Relaxed structures: Pnma YCuS2(100) on Pnma SnSe(100)

3 cells of YCuS2(100) on 4 of SnSe(100), with [010] along [010]; the film is strained by +4.6% and −1.4% in the plane and −1.0% along its normal. The learned potential PET-MAD placed the film on the substrate, for up to three pairs of terminations. DFT then relaxed up to 6 Å on each side of the interface, with the rest of the substrate held and the rest of the film rigid, and the same atoms of each slab alone.

The interface (18 Cu, 36 S, 32 Se, 32 Sn and 18 Y atoms), relaxed in r2SCAN+rVV10:
136
Lattice="4.1122 0 0 0 18.4323 0 0 0 56" pbc="T T F"
Sn 3.068 4.126 7.227
Sn 3.068 8.734 7.227
Sn 3.068 13.342 7.227
Sn 3.068 17.95 7.227
Se 1.012 2.27 7.532
Se 1.012 6.878 7.532
Se 1.012 11.486 7.532
Se 1.012 16.095 7.532
Se 3.067 4.575 9.929
Se 3.067 9.184 9.929
Se 3.067 13.792 9.929
Se 3.067 18.4 9.929
Sn 1.01 1.81 10.232
Sn 1.01 6.418 10.232
Sn 1.01 11.026 10.232
Sn 1.01 15.634 10.232
Sn 3.084 2.869 12.991
Sn 3.084 7.477 12.991
Sn 3.084 12.085 12.991
Sn 3.084 16.693 12.991
Se 1.028 0.089 13.326
Se 1.028 4.697 13.326
Se 1.028 9.305 13.326
Se 1.028 13.913 13.326
Se 3.084 2.393 15.716
Se 3.084 7.001 15.716
Se 3.084 11.609 15.716
Se 3.084 16.217 15.716
Sn 1.028 0.565 16.051
Sn 1.028 5.173 16.051
Sn 1.028 9.781 16.051
Sn 1.028 14.389 16.051
Sn 3.084 4.043 18.734
Sn 3.084 8.651 18.734
Sn 3.084 13.259 18.734
Sn 3.084 17.868 18.734
Se 1.028 2.216 19.07
Se 1.028 6.824 19.07
Se 1.028 11.432 19.07
Se 1.028 16.04 19.07
Se 3.084 4.519 21.459
Se 3.084 9.128 21.459
Se 3.084 13.736 21.459
Se 3.084 18.344 21.459
Sn 1.028 1.739 21.794
Sn 1.028 6.347 21.794
Sn 1.028 10.956 21.794
Sn 1.028 15.563 21.794
Sn 3.088 12.338 24.014
Sn 3.089 7.738 24.406
Sn 3.09 2.887 24.598
Se 1.032 9.544 24.662
Se 1.032 13.986 24.723
Se 1.034 4.729 24.895
Sn 3.09 16.694 24.906
Se 1.033 0.09 25.078
Se 3.091 7.193 27.171
Se 3.09 2.534 27.305
Sn 1.034 5.402 27.535
Sn 1.035 9.718 27.731
Sn 1.035 14.127 27.708
Se 3.091 16.093 27.66
Sn 1.034 0.757 27.811
Se 3.091 11.502 28.477
S 1.029 2.532 30.237
S 1.035 8.597 30.215
S 1.037 14.732 30.328
Y 3.091 10.13 30.992
Y 3.093 16.213 30.98
Y 3.085 3.899 31.124
S 1.037 17.803 32.222
Cu 0.997 1.676 32.33
S 1.031 5.53 32.257
S 1.034 11.651 32.285
Cu 1.033 7.862 32.403
Cu 1.022 13.939 32.458
Cu 3.044 0.173 33.372
S 3.087 2.493 33.403
Cu 3.086 6.338 33.383
S 3.089 8.653 33.384
Cu 3.077 12.482 33.387
S 3.088 14.821 33.358
Y 1.032 4.048 34.606
Y 1.033 10.178 34.594
Y 1.032 16.323 34.594
S 3.088 5.482 35.505
S 3.088 11.626 35.505
S 3.088 17.77 35.505
S 1.033 2.41 36.733
S 1.033 8.554 36.733
S 1.033 14.698 36.733
Y 3.09 0.957 37.652
Y 3.09 7.101 37.652
Y 3.09 13.245 37.652
Cu 1.031 3.337 38.819
Cu 1.031 9.482 38.819
Cu 1.031 15.626 38.819
S 1.034 5.647 38.937
S 1.034 11.791 38.937
S 1.034 17.935 38.937
S 3.086 2.529 39.931
S 3.086 8.673 39.931
S 3.086 14.817 39.931
Cu 3.09 4.843 40.046
Cu 3.09 10.987 40.046
Cu 3.09 17.131 40.046
Y 1.032 1.074 41.216
Y 1.032 7.218 41.216
Y 1.032 13.362 41.216
S 3.089 5.761 42.135
S 3.089 11.905 42.135
S 3.089 18.049 42.135
S 1.032 2.689 43.364
S 1.032 8.833 43.364
S 1.032 14.977 43.364
Y 3.088 4.128 44.273
Y 3.088 10.272 44.273
Y 3.088 16.416 44.273
Cu 1.034 1.816 45.482
S 1.031 5.649 45.5
Cu 1.034 7.96 45.482
S 1.031 11.793 45.5
Cu 1.034 14.105 45.482
S 1.031 17.938 45.5
S 3.09 2.596 46.576
S 3.09 8.74 46.576
S 3.09 14.884 46.576
Cu 3.105 0.281 46.71
Cu 3.105 6.425 46.71
Cu 3.105 12.569 46.71
Y 1.034 4.26 47.745
Y 1.034 10.404 47.745
Y 1.034 16.548 47.745
S 3.091 5.511 48.778
S 3.091 11.655 48.778
S 3.091 17.799 48.778

The strained slab of Pnma YCuS2(100) alone (18 Cu, 36 S and 18 Y atoms), relaxed in r2SCAN+rVV10:
72
Lattice="4.1122 0 0 0 18.4323 0 0 0 32" pbc="T T F"
S 1.194 2.55 6.649
S 0.929 8.734 6.675
S 0.977 14.848 6.677
Y 3.231 3.818 7.685
Y 2.996 9.99 7.715
Y 3.038 16.112 7.69
Cu 1.498 1.496 8.616
Cu 0.614 7.65 8.63
S 1.16 5.46 8.769
Cu 0.939 13.962 8.767
S 0.962 17.749 8.791
S 0.99 11.664 8.853
S 3.068 2.52 9.992
S 3.135 8.665 9.998
Cu 2.981 12.448 9.959
S 3.073 14.758 9.968
Cu 3.594 0.355 10.15
Cu 2.607 6.505 10.15
Y 1.033 4.019 11.164
Y 1.039 10.177 11.191
Y 1.028 16.298 11.162
S 3.09 5.47 12.093
S 3.09 11.614 12.093
S 3.09 17.759 12.093
S 1.035 2.398 13.322
S 1.035 8.542 13.322
S 1.035 14.686 13.322
Y 3.092 0.945 14.241
Y 3.092 7.089 14.241
Y 3.092 13.233 14.241
Cu 1.033 3.326 15.408
Cu 1.033 9.47 15.408
Cu 1.033 15.614 15.408
S 1.036 5.635 15.526
S 1.036 11.779 15.526
S 1.036 17.923 15.526
S 3.088 2.517 16.52
S 3.088 8.661 16.52
S 3.088 14.805 16.52
Cu 3.091 4.831 16.635
Cu 3.091 10.975 16.635
Cu 3.091 17.119 16.635
Y 1.034 1.062 17.805
Y 1.034 7.206 17.805
Y 1.034 13.35 17.805
S 3.091 5.749 18.724
S 3.091 11.893 18.724
S 3.091 18.037 18.724
S 1.033 2.676 19.953
S 1.033 8.821 19.953
S 1.033 14.965 19.953
Y 3.09 4.116 20.862
Y 3.09 10.26 20.862
Y 3.09 16.404 20.862
Cu 1.035 1.804 22.071
S 1.032 5.637 22.089
Cu 1.035 7.948 22.071
S 1.032 11.781 22.089
Cu 1.035 14.092 22.071
S 1.032 17.926 22.089
S 3.091 2.584 23.165
S 3.091 8.728 23.165
S 3.091 14.872 23.165
Cu 3.106 0.269 23.299
Cu 3.106 6.413 23.299
Cu 3.106 12.557 23.299
Y 1.036 4.248 24.334
Y 1.036 10.392 24.334
Y 1.036 16.536 24.334
S 3.092 5.499 25.367
S 3.092 11.643 25.367
S 3.092 17.787 25.367
